Relaxed structures: P6222 TaGe2(0001) on Fm-3m Ag(111)

1 cell of TaGe2(0001) on 3 of Ag(111), with [2-1-10] along [1-21]; the film is strained by +1.1% and +1.1% in the plane and −0.3% along its normal. The learned potential PET-MAD placed the film on the substrate, for up to three pairs of terminations. DFT then relaxed up to 6 Å on each side of the interface, with the rest of the substrate held and the rest of the film rigid, and the same atoms of each slab alone.

The interface (15 Ag, 12 Ge and 6 Ta atoms), relaxed in r2SCAN+rVV10:
33
Lattice="0 5.0002 0 -4.3303 -2.5001 0 0 0 38.4" pbc="T T F"
Ag -4.329 -0.834 7.699
Ag -2.886 1.666 7.699
Ag -1.442 4.166 7.699
Ag -2.886 -0.004 10.058
Ag -4.329 2.496 10.058
Ag -1.442 2.496 10.058
Ag -2.887 -1.667 12.408
Ag -1.443 0.833 12.408
Ag 0 3.334 12.408
Ag -4.33 -0.836 14.773
Ag -2.893 1.661 14.755
Ag -1.439 4.16 14.753
Ag -2.887 -0.006 17.099
Ag -0.009 0.014 17.109
Ag -1.439 2.485 17.114
Ge -1.346 -0.75 19.38
Ge -2.846 1.637 19.365
Ta -4.245 -0.787 19.651
Ta -2.103 0.445 21.747
Ge -3.49 2.922 21.735
Ge -0.716 2.972 21.736
Ge -2.829 -0.832 23.977
Ta -4.269 1.696 23.993
Ge -1.381 1.72 23.978
Ta -4.272 -0.806 26.226
Ge -2.819 1.715 26.229
Ge -1.393 4.174 26.23
Ge -0.698 2.914 28.43
Ge -3.514 2.971 28.425
Ta -2.106 0.443 28.467
Ta -4.269 1.695 30.499
Ge -2.906 -0.825 30.746
Ge -1.312 1.718 30.752

The strained slab of P6222 TaGe2(0001) alone (12 Ge and 6 Ta atoms), relaxed in r2SCAN+rVV10:
18
Lattice="0 5.0002 0 -4.3303 -2.5001 0 0 0 25.6" pbc="T T F"
Ge -1.43 -0.637 6.98
Ge -2.785 1.535 6.972
Ta -4.277 -0.794 7.348
Ge -3.492 2.905 9.387
Ge -0.737 3.001 9.389
Ta -2.116 0.453 9.486
Ge -2.846 -0.835 11.664
Ta -4.279 1.702 11.677
Ge -1.381 1.739 11.664
Ta -4.28 -0.798 13.914
Ge -2.826 1.723 13.916
Ge -1.401 4.182 13.918
Ge -3.521 -2.022 16.113
Ge -0.706 2.922 16.117
Ta -2.113 0.451 16.155
Ta -4.277 1.703 18.186
Ge -2.913 -0.817 18.433
Ge -1.319 1.726 18.439
